Relaxed structures: amorphous Ta89Y11 oxide

A learned potential made each cell by melting and quenching, and DFT then relaxed it at 0 K.

A cell of the glass, with its volume free (O71Ta26Y4), relaxed in r2SCAN+rVV10:
101
Lattice="11.1615 0 0 0 11.1615 0 0 0 11.1615" pbc="T T T"
O 5.903 10.797 0.089
Ta 8.632 3.118 0.227
Ta 10.252 0.148 0.411
O 6.865 7.887 0.438
O 0.62 1.183 0.488
O 6.72 2.535 0.518
O 8.446 10.441 0.642
O 9.607 7.479 0.665
O 10.338 3.848 0.755
O 8.104 4.96 0.772
Ta 5.048 6.907 1.041
O 4.355 2.897 1.174
O 3.605 0.074 1.425
Ta 5.193 1.067 1.36
O 1.951 3.741 1.361
O 0.63 6.066 1.385
Ta 0.153 7.984 1.396
Ta 6.987 9.682 1.383
O 11.027 9.879 1.368
Ta 8.128 6.676 1.48
O 9.078 1.688 1.609
O 3.658 5.89 1.692
O 2.106 8.478 1.663
O 4.863 8.78 1.732
Ta 0.37 4.174 2.186
O 6.286 6.375 2.429
O 6.241 11.036 2.544
Ta 3.22 9.555 2.563
O 8.09 8.678 2.672
Y 4.135 3.985 3.043
O 11.016 2.605 3.116
O 8.686 6.115 3.203
O 10.78 8.119 3.219
O 4.648 1.716 3.343
O 2.099 10.928 3.44
O 9.525 10.989 3.439
Ta 9.269 1.729 3.59
O 6.235 4.016 3.646
O 0.773 5.223 3.778
O 3.451 8.414 4.05
O 7.431 1.613 4.11
Ta 7.206 5.418 4.247
Ta 9.489 9.187 4.165
O 8.906 3.717 4.298
O 2.536 3.13 4.383
Ta 2.592 1.185 4.576
O 3.719 5.391 4.702
Ta 5.775 1.4 5.032
O 5.899 6.542 5.026
O 7.898 9.36 5.192
Ta 1.854 5.01 5.29
O 4.046 0.383 5.35
O 9.949 1.687 5.436
Ta 4.075 7.207 5.459
O 9.708 7.549 5.491
O 10.61 10.099 5.521
O 5.169 8.912 5.708
O 2.115 6.802 5.811
O 1.395 1.147 5.975
O 5.205 2.835 5.971
O 0.273 3.981 6.018
O 8.115 5.324 6.004
Ta 9.421 3.659 6.16
O 6.484 0.147 6.322
Ta 6.636 9.425 6.596
Ta 10.877 0.331 6.703
O 7.987 2.725 6.978
Ta 9.133 6.82 7.035
O 2.37 4.39 7.149
O 4.307 7.186 7.374
O 7.604 7.854 7.39
O 9.941 5.064 7.558
O 9.234 0.177 7.693
O 10.424 2.441 7.797
Y 3.967 3.017 7.837
O 0.755 10.486 7.922
O 4.224 0.89 7.997
Ta 0.719 3.781 8.087
O 10.309 7.812 8.228
O 2.133 8.273 8.39
O 5.599 9.42 8.389
Ta 8.448 1.72 8.561
O 1.809 2.438 8.827
O 5.767 3.445 8.911
Ta 3.906 8.331 8.91
O 6.912 0.769 8.994
Ta 0.382 8.928 9.045
Ta 5.124 0.037 9.314
O 0.758 4.921 9.519
O 8.362 3.482 9.577
O 3.641 9.996 9.809
O 10.547 10.18 10.046
O 3.486 4.074 10.152
O 9.369 1.464 10.305
O 4.526 1.513 10.505
O 3.938 7.254 10.465
O 0.875 7.936 10.63
Ta 5.319 3.689 10.657
Y 2.118 5.796 10.946
Y 2.391 2.136 10.991
O 5.736 5.462 11.073

A cell of the glass, with its volume free (O72Ta27Y3), relaxed in r2SCAN+rVV10:
102
Lattice="11.327 0 0 0 11.327 0 0 0 11.327" pbc="T T T"
O 2.31 6.549 0.148
Ta 0.551 5.862 0.396
O 11.006 7.711 0.37
O 10.006 5.26 0.547
O 1.56 1.061 0.634
Ta 2.777 10.401 0.574
O 7.813 6.844 0.717
O 8.656 2.046 0.774
O 7.232 4.275 0.871
Ta 4.031 6.942 1.002
O 7.264 9.454 0.987
O 3.453 8.775 1.169
Ta 10.518 9.632 1.219
O 6.123 0.471 1.402
Ta 6.711 2.258 1.388
O 10.013 0.058 1.575
O 0.983 9.8 1.724
Ta 8.607 5.161 1.796
O 3.796 5.468 2.181
Ta 7.307 7.95 2.195
O 0.815 5.648 2.261
O 5.515 7.55 2.25
O 5.342 3.099 2.368
O 2.973 11.215 2.37
O 9.391 8.817 2.546
Ta 9.443 1.714 2.556
Ta 1.767 1.412 2.699
O 0.023 2.125 2.718
O 2.832 2.847 2.718
O 9.321 3.729 2.748
O 7.603 1.839 3.049
O 8.119 6.428 3.178
Ta 4.277 4.143 3.467
O 7.255 9.403 3.787
O 2.088 7.561 3.961
O 9.503 0.339 4.06
Ta 1.224 5.998 4.088
Y 2.133 9.732 4.086
O 5.586 5.263 4.319
O 1.608 0.598 4.436
O 2.563 4.679 4.438
O 10.665 6.113 4.454
O 11.174 9.47 4.492
Ta 9.376 9.57 4.451
O 4.343 9.892 4.59
O 4.199 3.085 5.155
Ta 6.03 9.946 5.181
O 6.198 0.572 5.391
O 8.905 2.658 5.375
O 8.901 8.01 5.436
O 5.81 7.847 5.526
Ta 9.306 0.917 6.016
Ta 5.848 6.101 6.029
Ta 9.602 6.326 5.974
O 8.558 10.483 6.016
O 1.31 5.691 6.129
O 1.617 2.675 6.263
O 7.774 5.609 6.292
O 3.646 0.79 6.402
Ta 5.225 1.891 6.396
O 1.81 10.049 6.43
O 11.051 0.741 6.483
Ta 1.736 0.775 6.475
O 6.443 3.504 6.465
Ta 2.784 4.172 6.497
O 4.109 5.623 6.539
O 9.956 4.6 6.846
Ta 8.291 3.635 7.016
O 6.196 9.83 7.126
O 10.659 7.063 7.314
O 3.976 3.115 7.605
O 8.603 1.726 7.655
Ta 0.984 6.203 7.991
O 5.996 6.862 8.038
O 5.76 1.518 8.208
O 2.065 7.633 8.153
O 1.96 4.605 8.272
Ta 5.433 8.663 8.328
O 1.688 0.347 8.367
O 3.726 9.377 8.437
Ta 1.784 9.696 8.382
O 11.273 9.139 8.598
O 8.121 3.96 8.918
Ta 4.861 2.761 9.408
O 8.662 7.333 9.361
O 5.377 4.474 9.458
O 0.059 6.298 9.721
O 10.963 1.989 9.782
Ta 10.261 8.051 9.81
Y 8.726 1.971 9.87
O 6.117 9.103 9.946
O 3.072 2.402 10.001
Y 7.016 5.845 10.044
O 7.608 0.125 10.192
O 1.793 9.926 10.353
Ta 1.267 2.313 10.557
O 6.068 2.239 10.823
O 9.815 9.649 10.776
O 5.142 6.679 10.951
O 4.349 10.935 11.03
Ta 6.349 10.646 11.201
O 1.033 3.992 11.278

A cell of the glass, with its volume free (O71Ta26Y4), relaxed in r2SCAN+rVV10:
101
Lattice="11.1323 0 0 0 11.1323 0 0 0 11.1323" pbc="T T T"
O 1.403 0.792 0.183
O 6.376 2.565 0.166
O 7.454 9.129 0.274
Ta 9.278 9.748 0.394
O 3.595 9.353 0.506
O 0.874 9.44 0.743
Ta 5.549 9.555 0.761
O 3.821 2.208 0.85
O 8.63 0.4 1.037
Ta 7.935 2.14 1.037
Ta 1.917 2.544 0.997
O 3.835 6.263 1.232
O 11.054 2.25 1.654
O 1.718 4.395 1.682
O 8.462 3.72 1.934
O 6.679 5.697 2.129
O 9.842 9.219 2.195
O 5.453 8.185 2.35
O 5.075 10.572 2.414
O 0.821 7.065 2.536
Ta 0.742 9.054 2.631
Ta 4.988 6.218 2.668
O 6.971 1.664 2.761
O 2.179 1.877 2.808
Y 4.565 1.601 3.032
Ta 8.302 5.212 3.128
Ta 0.932 5.282 3.09
O 2.59 8.85 3.145
O 10.158 5.24 3.17
O 7.71 10.03 3.241
O 0.688 10.915 3.198
Ta 0.201 1.613 3.376
O 8.403 7.118 3.397
O 4.656 4.487 3.549
Ta 4.314 9.242 3.687
O 9.482 1.241 3.832
O 0.535 3.498 4.136
Ta 9.001 8.742 4.085
O 3.391 11.07 4.117
Ta 7.71 0.506 4.214
O 4.434 7.177 4.281
O 10.843 8.733 4.306
O 2.332 5.425 4.382
O 5.864 0.647 4.818
O 7.674 4.6 4.785
O 3.6 2.447 4.943
Ta 3.648 4.352 5.251
O 6.73 7.971 5.417
O 0.952 1.534 5.478
O 4.562 9.306 5.53
O 8.532 10.117 5.507
Ta 2.663 0.672 5.636
O 9.617 3.001 5.856
O 7.778 1.428 6.14
O 9.212 7.735 6.134
Ta 0.283 3.377 6.178
O 10.862 5.256 6.168
Ta 7.78 3.372 6.281
O 4.672 5.561 6.299
Ta 4.986 7.504 6.299
O 5.886 3.027 6.385
O 0.925 7.723 6.41
O 1.917 10.248 6.394
O 2.23 3.982 6.57
Ta 5.84 1.053 6.893
Ta 7.631 8.943 6.901
O 3.943 0.853 7.01
Ta 10.582 6.823 7.159
O 3.378 7.937 7.239
O 6.473 10.421 7.175
Ta 1.755 8.881 7.712
O 6.222 7.671 7.807
O 0.29 2.755 7.959
O 8.159 3.93 8.001
O 8.424 8.897 8.549
O 0.656 5.772 8.607
O 6.115 1.476 8.708
O 9.291 6.228 8.697
O 0.079 8.157 8.654
Y 2.281 4.245 8.803
O 1.268 10.541 8.908
O 4.029 3.079 9.329
O 3.638 5.919 9.438
O 2.656 8.614 9.496
Y 11.003 1.485 9.767
Ta 8.838 4.517 9.755
Y 7.411 7.47 9.806
O 3.582 0.361 9.941
Ta 4.901 1.742 10.209
Ta 11.073 6.766 10.159
O 10.012 10.721 10.179
O 1.286 3.174 10.422
O 9.066 2.69 10.478
O 7.42 5.312 10.484
O 5.346 7.917 10.645
Ta 2.208 10.334 10.568
Ta 3.498 7.216 10.652
O 10.283 5.168 10.855
O 9.661 7.896 10.892
O 1.556 6.858 11.045
O 5.775 0.026 11.082
